Relaxed structures from a DFT study of the aqueous oxidation of the Si-Si bond of Si(OH)-Si across the dimer of a nine-atom cage cut from Si(100) and capped with H (a cluster model of silicon) by peracetic acid; 3 further explicit waters, multistep oxidation

They can include metastable forms and fragments. Learned potentials proposed many of the starting structures.

The reactants' complex (2 C, 24 H, 7 O and 9 Si atoms, singlet), relaxed in B3LYP-D4 in a continuum of water:
42
pbc="F F F"
O 0.879 1.73 1.188
Si 0.53 0.1 1.056
Si -1.446 -0.472 2.2
Si -2.087 -2.405 1.027
Si -0.473 -4.079 1.386
Si 1.683 -3.339 0.803
Si 2.179 -1.339 1.934
Si 1.638 -2.536 -1.402
Si 0.21 -0.677 -1.177
Si -1.936 -1.64 -1.19
O -0.727 3.753 0.659
O -2.052 3.235 0.785
C -2.504 2.632 -0.339
C -3.919 2.178 -0.16
O -1.828 2.482 -1.336
O 2.66 2.682 -0.438
O 4.279 0.568 -1.188
O 0.7 3.376 -2.238
H 1.635 2.076 0.604
H -2.491 0.577 2.072
H -1.2 -0.72 3.647
H -3.438 -2.903 1.406
H -0.492 -4.482 2.821
H -0.814 -5.283 0.576
H 2.682 -4.42 1.037
H 2.123 -1.455 3.417
H 3.55 -0.891 1.554
H 1.121 -3.526 -2.386
H 3.01 -2.139 -1.826
H 0.422 0.36 -2.221
H -2.05 -2.736 -2.191
H -3.009 -0.648 -1.465
H -0.148 3.094 -1.833
H -4.525 2.606 -0.973
H -3.94 1.082 -0.258
H -4.327 2.473 0.814
H 3.215 1.94 -0.774
H 2.03 2.911 -1.164
H 4.374 0.003 -0.404
H 3.897 -0.019 -1.859
H -0.153 2.964 0.913
H 0.745 2.889 -3.075

The products' complex (2 C, 24 H, 7 O and 9 Si atoms, singlet), relaxed in B3LYP-D4 in a continuum of water:
42
pbc="F F F"
O -0.389 1.052 -2.4
Si 0.119 -0.27 -1.556
Si 2.453 -0.365 -1.25
Si 2.779 -2.067 0.337
Si 1.931 -4.093 -0.501
Si -0.353 -3.931 -1.04
Si -0.652 -2.22 -2.623
Si -1.548 -3.224 0.856
Si -0.671 -1.1 1.369
Si 1.505 -1.431 2.206
O -0.567 -0.223 -0.045
O 0.965 2.764 1.04
C 0.113 2.756 1.925
C 0.413 2.423 3.358
O -1.16 3.041 1.714
O -2.038 3.871 -0.636
O 0.512 3.399 -1.601
O -3.04 1.809 -2.072
H -0.006 1.948 -2.141
H 2.993 0.925 -0.741
H 3.134 -0.686 -2.535
H 4.219 -2.239 0.685
H 2.12 -5.163 0.519
H 2.695 -4.488 -1.717
H -0.842 -5.246 -1.543
H 0.122 -2.485 -3.866
H -2.094 -2.096 -2.979
H -3.004 -3.159 0.547
H -1.35 -4.149 2.005
H -1.536 -0.324 2.294
H 1.484 -2.507 3.235
H 2.073 -0.202 2.82
H -2.145 1.442 -2.258
H 1.475 2.182 3.483
H 0.141 3.28 3.993
H -0.206 1.57 3.676
H -2.666 4.602 -0.533
H -1.385 3.32 0.771
H 0.768 3.182 -0.673
H -0.366 3.815 -1.469
H -3.479 1.136 -1.53
H -2.518 3.151 -1.127

An intermediate (2 C, 24 H, 7 O and 9 Si atoms, singlet), relaxed in B3LYP-D4 in a continuum of water:
42
pbc="F F F"
O 0.97 0.703 -1.899
Si 0.458 -0.38 -0.651
Si 1.869 -2.225 -1.52
Si 2.594 -3.459 0.341
Si 0.729 -4.494 1.319
Si -0.999 -2.926 1.585
Si -1.437 -1.836 -0.46
Si -0.168 -1.185 2.921
Si 1.454 -0.229 1.511
Si 3.297 -1.673 1.69
O -0.86 0.865 -0.224
O -0.359 2.251 -0.054
C -1.13 3.019 0.718
C -2.279 2.41 1.448
O -0.819 4.207 0.754
O 0.231 4.784 -1.8
O -2.585 1.725 -2.182
O -0.323 2.593 -3.037
H 1.729 0.405 -2.421
H 1.228 -3.129 -2.527
H 3.115 -1.726 -2.196
H 3.666 -4.466 0.085
H 1.078 -5.089 2.641
H 0.264 -5.611 0.446
H -2.207 -3.591 2.156
H -2.794 -1.223 -0.378
H -1.486 -2.823 -1.576
H 0.386 -1.674 4.215
H -1.256 -0.219 3.242
H 1.774 1.166 1.935
H 4.535 -1.073 1.111
H 3.599 -2.043 3.101
H 0.246 1.864 -2.588
H -1.934 1.557 2.05
H -3.009 2.021 0.723
H -2.747 3.171 2.083
H -0.079 4.69 -0.87
H -0.232 5.56 -2.152
H -2.13 1.249 -1.446
H -2.98 1.032 -2.735
H -0.122 3.479 -2.557
H -1.282 2.323 -2.802

A reactant or product on its own (14 H, 2 O and 9 Si atoms, singlet), relaxed in B3LYP-D4 in a continuum of water:
25
pbc="F F F"
O -0.117 3.722 -0.403
Si -0.164 2.082 -0.181
O 0.966 1.38 -1.171
Si 1.642 -0.098 -1.548
Si -0.083 -1.527 -2.275
Si -1.816 -1.217 -0.719
Si -1.061 -1.87 1.411
Si 0.877 -0.701 2.053
Si 2.542 -1.017 0.424
Si 0.431 1.607 2.043
Si -2.235 1.096 -0.72
H -0.504 4.099 -1.209
H 2.668 0.152 -2.592
H -0.552 -1.175 -3.644
H 0.396 -2.936 -2.287
H -3.03 -2.002 -1.079
H -0.772 -3.332 1.403
H -2.137 -1.626 2.412
H 1.321 -1.171 3.396
H 3.796 -0.326 0.834
H 2.84 -2.461 0.223
H 1.645 2.368 2.45
H -0.682 1.953 2.969
H -2.697 1.532 -2.068
H -3.273 1.467 0.28
